Relaxed structures: Fm-3m NaCl(100) on P21/m Bi2In4S9(101)

5 cells of NaCl(100) on 1 of Bi2In4S9(101), with [011] along [010]; the film is strained by +3.8% and +0.0% in the plane and −0.5% along its normal. The learned potential PET-MAD placed the film on the substrate, for up to three pairs of terminations. DFT then relaxed up to 6 Å on each side of the interface, with the rest of the substrate held and the rest of the film rigid, and the same atoms of each slab alone.

The interface (12 Bi, 35 Cl, 24 In, 35 Na and 54 S atoms), relaxed in r2SCAN+rVV10:
160
Lattice="3.9248 0 0 0 20.365 0 0 0 60.48" pbc="T T F"
Bi 1.002 9.015 7.516
S 2.965 10.296 8.61
S 2.941 0.693 9.034
S 2.94 14.178 9.122
S 1.013 7.141 9.169
S 0.971 17.403 9.268
In 0.978 19.785 9.837
Bi 0.978 12.884 10.44
In 2.932 16.349 10.538
S 0.979 3.593 10.683
In 2.959 8.151 10.781
In 2.94 2.071 11.333
S 0.992 9.54 11.602
S 0.979 14.905 12.003
S 0.98 0.344 12.147
S 2.948 6.341 12.495
S 2.944 12.096 12.541
S 2.943 17.48 12.799
In 0.981 4.58 13.02
S 2.944 3.056 13.774
In 0.981 18.754 13.806
In 0.981 10.615 13.897
Bi 2.944 14.169 14.081
In 2.944 7.15 14.935
S 2.944 9.582 15.184
S 2.944 20.077 15.191
S 0.981 12.778 15.336
S 0.981 5.741 15.484
S 0.981 17.09 15.85
Bi 0.981 1.898 16.147
Bi 2.944 18.334 17.19
S 2.944 3.141 17.487
S 2.944 14.491 17.854
S 2.944 7.454 18.001
S 0.981 0.154 18.146
S 0.981 10.65 18.154
In 0.981 13.081 18.402
Bi 0.981 6.063 19.257
In 2.944 9.617 19.44
In 2.944 1.478 19.532
S 0.981 17.175 19.564
In 2.944 15.572 20.311
S 0.981 2.764 20.495
S 0.981 8.127 20.818
S 0.981 13.865 20.861
S 2.944 19.988 21.327
S 2.944 5.36 21.37
S 2.944 10.723 21.693
In 0.981 18.281 21.877
S 2.944 16.677 22.624
In 0.981 3.871 22.748
In 0.981 12.01 22.656
Bi 2.944 7.425 22.931
In 2.944 0.406 23.786
S 2.944 2.838 24.034
S 2.944 13.333 24.042
S 0.981 6.034 24.187
S 0.981 19.362 24.334
S 0.981 10.347 24.701
Bi 0.981 15.519 24.998
Bi 2.944 11.59 26.041
S 2.944 16.762 26.338
S 2.944 7.747 26.704
S 2.944 0.71 26.852
S 0.981 3.906 27.004
S 0.981 13.776 26.997
In 0.981 6.337 27.253
Bi 0.981 19.684 28.107
In 2.944 2.873 28.291
S 0.981 10.431 28.414
In 2.944 15.099 28.382
In 2.944 8.891 29.167
S 0.981 16.342 29.427
S 0.983 1.364 29.68
S 0.992 7.168 29.68
S 2.923 13.165 30.108
S 2.939 18.939 30.263
S 2.991 4.008 30.498
In 0.962 11.404 30.831
In 1.041 5.35 31.394
S 2.929 9.895 31.519
In 0.983 17.524 31.665
Bi 2.94 0.651 31.779
In 2.905 14.05 32.433
S 3.041 6.445 32.916
S 2.95 16.438 32.971
S 0.972 19.689 33.124
S 0.939 12.753 33.215
S 1.086 3.216 33.278
Bi 3.018 4.482 34.469
Na 0.47 12.179 36.146
Na 0.617 19.824 36.109
Na 0.333 8.374 36.188
Cl 2.329 10.137 36.276
Cl 2.481 14.118 36.305
Na 0.531 16.054 36.274
Cl 2.695 1.515 36.367
Cl 1.261 5.862 36.4
Cl 2.534 17.997 36.378
Na 0.774 3.166 36.788
Na 2.248 5.951 39.11
Cl 0.287 7.964 39.064
Na 2.33 10.053 39.07
Cl 0.405 12.014 39.084
Na 2.404 14.031 39.067
Cl 0.47 16.032 39.132
Na 2.452 18.007 39.096
Cl 0.521 20.064 39.109
Na 2.481 1.571 39.209
Cl 0.273 3.798 39.217
Cl 2.364 1.788 41.889
Na 0.401 3.825 41.889
Cl 2.364 5.861 41.889
Na 0.401 7.898 41.889
Cl 2.364 9.934 41.889
Na 0.401 11.971 41.889
Cl 2.364 14.007 41.889
Na 0.401 16.044 41.889
Cl 2.364 18.08 41.889
Na 0.401 20.117 41.889
Na 2.364 1.788 44.65
Cl 0.401 3.825 44.65
Na 2.364 5.861 44.65
Cl 0.401 7.898 44.65
Na 2.364 9.934 44.65
Cl 0.401 11.971 44.65
Na 2.364 14.007 44.65
Cl 0.401 16.044 44.65
Na 2.364 18.08 44.65
Cl 0.401 20.117 44.65
Cl 2.364 1.788 47.411
Na 0.401 3.825 47.411
Cl 2.364 5.861 47.411
Na 0.401 7.898 47.411
Cl 2.364 9.934 47.411
Na 0.401 11.971 47.411
Cl 2.364 14.007 47.411
Na 0.401 16.044 47.411
Cl 2.364 18.08 47.411
Na 0.401 20.117 47.411
Na 2.376 1.792 50.191
Cl 0.402 3.823 50.161
Na 2.376 5.865 50.191
Cl 0.402 7.896 50.161
Na 2.376 9.938 50.191
Cl 0.402 11.969 50.161
Na 2.376 14.011 50.191
Cl 0.402 16.042 50.161
Na 2.376 18.084 50.191
Cl 0.402 20.115 50.161
Na 0.405 3.822 52.881
Na 0.405 7.895 52.881
Na 0.405 11.968 52.881
Na 0.405 16.041 52.881
Na 0.405 20.114 52.881
Cl 2.366 1.784 52.984
Cl 2.366 5.857 52.984
Cl 2.366 9.93 52.984
Cl 2.366 14.003 52.984
Cl 2.366 18.076 52.984

The strained slab of Fm-3m NaCl(100) alone (35 Cl and 35 Na atoms), relaxed in r2SCAN+rVV10:
70
Lattice="3.9248 0 0 0 20.365 0 0 0 30.24" pbc="T T F"
Cl 2.354 1.785 6.79
Cl 2.366 5.857 6.788
Cl 2.358 9.931 6.79
Cl 2.36 14.003 6.792
Cl 2.354 18.079 6.79
Na 0.409 3.821 6.888
Na 0.396 7.894 6.895
Na 0.402 11.964 6.892
Na 0.397 16.041 6.894
Na 0.39 20.115 6.893
Na 2.356 1.782 9.576
Cl 0.393 3.82 9.608
Na 2.36 5.854 9.572
Cl 0.393 7.896 9.609
Na 2.357 9.929 9.574
Cl 0.391 11.967 9.609
Na 2.352 14.003 9.571
Cl 0.39 16.043 9.609
Na 2.353 18.076 9.574
Cl 0.393 20.114 9.609
Cl 2.353 1.789 12.358
Na 0.39 3.825 12.358
Cl 2.353 5.862 12.358
Na 0.39 7.898 12.358
Cl 2.353 9.935 12.358
Na 0.39 11.971 12.358
Cl 2.353 14.008 12.358
Na 0.39 16.044 12.358
Cl 2.353 18.081 12.358
Na 0.39 20.117 12.358
Na 2.353 1.789 15.118
Cl 0.39 3.825 15.118
Na 2.353 5.862 15.118
Cl 0.39 7.898 15.118
Na 2.353 9.935 15.118
Cl 0.39 11.971 15.118
Na 2.353 14.008 15.118
Cl 0.39 16.044 15.118
Na 2.353 18.081 15.118
Cl 0.39 20.117 15.118
Cl 2.353 1.789 17.879
Na 0.39 3.825 17.879
Cl 2.353 5.862 17.879
Na 0.39 7.898 17.879
Cl 2.353 9.935 17.879
Na 0.39 11.971 17.879
Cl 2.353 14.008 17.879
Na 0.39 16.044 17.879
Cl 2.353 18.081 17.879
Na 0.39 20.117 17.879
Cl 0.391 3.823 20.629
Cl 0.391 7.896 20.629
Cl 0.391 11.969 20.629
Cl 0.391 16.042 20.629
Cl 0.391 20.115 20.629
Na 2.365 1.793 20.659
Na 2.365 5.866 20.659
Na 2.365 9.939 20.659
Na 2.365 14.012 20.659
Na 2.365 18.085 20.659
Na 0.394 3.823 23.349
Na 0.394 7.896 23.349
Na 0.394 11.969 23.349
Na 0.394 16.042 23.349
Na 0.394 20.115 23.349
Cl 2.355 1.784 23.452
Cl 2.355 5.857 23.452
Cl 2.355 9.93 23.452
Cl 2.355 14.003 23.452
Cl 2.355 18.076 23.452
